Relaxed crystal structures

NiAlGe (F-43m), relaxed in PBEsol:
{"group": "F-43m", "cell": {"a": 5.585}, "sites": [["Ni", "4a", 0, 0, 0], ["Al", "4c", 0.25, 0.25, 0.25], ["Ge", "4d", 0.75, 0.75, 0.75]]}

ReAlGe (I4mm), relaxed in r2SCAN:
{"group": "I4mm", "cell": {"a": 3.24, "c": 8.127}, "sites": [["Re", "2a", 0, 0, 0], ["Al", "2a", 0, 0, 0.3321], ["Ge", "2a", 0, 0, 0.6585]]}

ReAlGe (P4/nmm), relaxed in r2SCAN:
{"group": "P4/nmm", "origin": 2, "cell": {"a": 3.247, "c": 8.158}, "sites": [["Re", "2c", 0.25, 0.25, 0.2428], ["Al", "2c", 0.25, 0.25, 0.5837], ["Ge", "2c", 0.25, 0.25, 0.9074]]}

Tc2AlGe3 (Amm2), relaxed in r2SCAN:
{"group": "Amm2", "cell": {"a": 4.602, "b": 4.604, "c": 8.154}, "sites": [["Tc", "2a", 0, 0, 0.002], ["Tc", "2b", 0.5, 0, 0.5], ["Al", "2a", 0, 0, 0.3333], ["Ge", "2a", 0, 0, 0.6576], ["Ge", "2b", 0.5, 0, 0.8385], ["Ge", "2b", 0.5, 0, 0.1659]]}

TcAlGe (Cmcm), relaxed in r2SCAN:
{"group": "Cmcm", "cell": {"a": 4.54, "b": 8.181, "c": 4.584}, "sites": [["Tc", "4c", 0, 0.2527, 0.25], ["Al", "4c", 0, 0.5837, 0.25], ["Ge", "4c", 0, 0.9066, 0.25]]}

Tc9Al8Ge10 (I4mm), relaxed in r2SCAN:
{"group": "I4mm", "cell": {"a": 9.688, "c": 8.144}, "sites": [["Tc", "2a", 0, 0, 0], ["Tc", "8d", 0.3331, 0, -0.0029], ["Tc", "8c", 0.3352, 0.3352, -0.0055], ["Ge", "2a", 0, 0, 0.3301], ["Al", "8d", 0.3355, 0, 0.328], ["Al", "8c", 0.3332, 0.3332, 0.3299], ["Ge", "2a", 0, 0, 0.6615], ["Ge", "8d", 0.3324, 0, 0.6533], ["Ge", "8c", 0.3308, 0.3308, 0.6535]]}

TcAlGe (C2/c), relaxed in r2SCAN:
{"group": "C2/c", "cell": {"a": 4.706, "b": 8.142, "c": 4.992, "beta": 117.17}, "sites": [["Tc", "4e", 0, 0.1248, 0.25], ["Al", "4e", 0, 0.4592, 0.25], ["Ge", "4e", 0, 0.7967, 0.25]]}

Ir3Al3Ge4 (Im-3m), relaxed in r2SCAN:
{"group": "Im-3m", "cell": {"a": 8.703}, "sites": [["Ir", "12e", 0.3405, 0, 0], ["Al", "12d", 0.25, 0, 0.5], ["Ge", "16f", 0.164, 0.164, 0.164]]}

Tc5Al4Ge6 (I4), relaxed in r2SCAN:
{"group": "I4", "cell": {"a": 7.235, "c": 8.138}, "sites": [["Tc", "2a", 0, 0, 0], ["Tc", "8c", 0.2029, 0.3992, -0.0042], ["Ge", "2a", 0, 0, 0.331], ["Al", "8c", 0.2003, 0.4021, 0.3296], ["Ge", "2a", 0, 0, 0.6618], ["Ge", "8c", 0.1962, 0.3989, 0.6537]]}

Ru2Al2Ge (I4/mmm), relaxed in r2SCAN:
{"group": "I4/mmm", "cell": {"a": 3.086, "c": 14.36}, "sites": [["Ru", "4e", 0, 0, 0.3955], ["Al", "4e", 0, 0, 0.1956], ["Ge", "2a", 0, 0, 0]]}

Tc9Al10Ge8 (I4mm), relaxed in r2SCAN:
{"group": "I4mm", "cell": {"a": 9.638, "c": 8.208}, "sites": [["Tc", "2a", 0, 0, 0], ["Tc", "8d", 0.3339, 0, -0.0009], ["Tc", "8c", 0.3316, 0.3316, -0.0046], ["Al", "2a", 0, 0, 0.3328], ["Al", "8d", 0.3351, 0, 0.3289], ["Al", "8c", 0.3348, 0.3348, 0.3309], ["Al", "2a", 0, 0, 0.6534], ["Ge", "8d", 0.3304, 0, 0.6538], ["Ge", "8c", 0.3334, 0.3334, 0.6565]]}

Tc9Al8Ge10 (I4mm), relaxed in PBEsol:
{"group": "I4mm", "cell": {"a": 9.65, "c": 8.145}, "sites": [["Tc", "2a", 0, 0, 0], ["Tc", "8d", 0.3332, 0, -0.0026], ["Tc", "8c", 0.3352, 0.3352, -0.0052], ["Ge", "2a", 0, 0, 0.3302], ["Al", "8d", 0.3353, 0, 0.328], ["Al", "8c", 0.3331, 0.3331, 0.3299], ["Ge", "2a", 0, 0, 0.6614], ["Ge", "8d", 0.3325, 0, 0.6532], ["Ge", "8c", 0.3311, 0.3311, 0.6534]]}

Tc9Al8Ge10 (Pmm2), relaxed in r2SCAN:
{"group": "Pmm2", "cell": {"a": 9.687, "b": 9.688, "c": 8.148}, "sites": [["Tc", "1a", 0, 0, 0], ["Tc", "2e", 0.3331, 0, 0], ["Tc", "2g", 0, 0.3362, -0.003], ["Tc", "4i", 0.3319, 0.3351, -0.0015], ["Al", "1a", 0, 0, 0.3313], ["Al", "2e", 0.3332, 0, 0.331], ["Al", "2g", 0, 0.3326, 0.3329], ["Al", "4i", 0.3338, 0.333, 0.3321], ["Ge", "1a", 0, 0, 0.6557], ["Ge", "2e", 0.3341, 0, 0.6565], ["Ge", "2g", 0, 0.3285, 0.6555], ["Ge", "4i", 0.3357, 0.3302, 0.6557], ["Tc", "1d", 0.5, 0.5, 0.5003], ["Tc", "2f", 0.1665, 0.5, 0.5029], ["Tc", "2h", 0.5, 0.166, 0.4979], ["Tc", "4i", 0.167, 0.1667, 0.4992], ["Al", "1d", 0.5, 0.5, 0.8308], ["Ge", "2f", 0.1684, 0.5, 0.8336], ["Al", "2h", 0.5, 0.1663, 0.833], ["Al", "4i", 0.1669, 0.1644, 0.8319], ["Ge", "1d", 0.5, 0.5, 0.1567], ["Ge", "2f", 0.1666, 0.5, 0.1645], ["Ge", "2h", 0.5, 0.1666, 0.1574], ["Ge", "4i", 0.1667, 0.1667, 0.1571]]}

Tc9Al8Ge10 (Cm), relaxed in r2SCAN:
{"group": "Cm", "cell": {"a": 8.151, "b": 13.71, "c": 7.972, "beta": 120.77}, "sites": [["Tc", "2a", 0.002, 0, 0], ["Ge", "2a", 0.3337, 0, -0.007], ["Ge", "2a", 0.6709, 0, 0.0042], ["Tc", "2a", 0.3413, 0, 0.6691], ["Ge", "2a", 0.6767, 0, 0.6657], ["Al", "2a", 0.9961, 0, 0.6635], ["Tc", "2a", 0.661, 0, 0.3287], ["Al", "2a", 1.007, 0, 0.3367], ["Ge", "2a", 0.3281, 0, 0.333], ["Tc", "4b", 0.0023, 0.3352, -0.0009], ["Al", "4b", 0.3365, 0.3314, 0.0033], ["Ge", "4b", 0.6566, 0.3323, -0.0039], ["Tc", "4b", 0.1717, 0.1665, 0.3327], ["Al", "4b", 0.4988, 0.1697, 0.331], ["Ge", "4b", 0.826, 0.1643, 0.3355], ["Tc", "4b", 0.8325, 0.1667, 0.6663], ["Al", "4b", 0.1683, 0.1665, 0.6636], ["Ge", "4b", 0.4943, 0.1683, 0.6667]]}
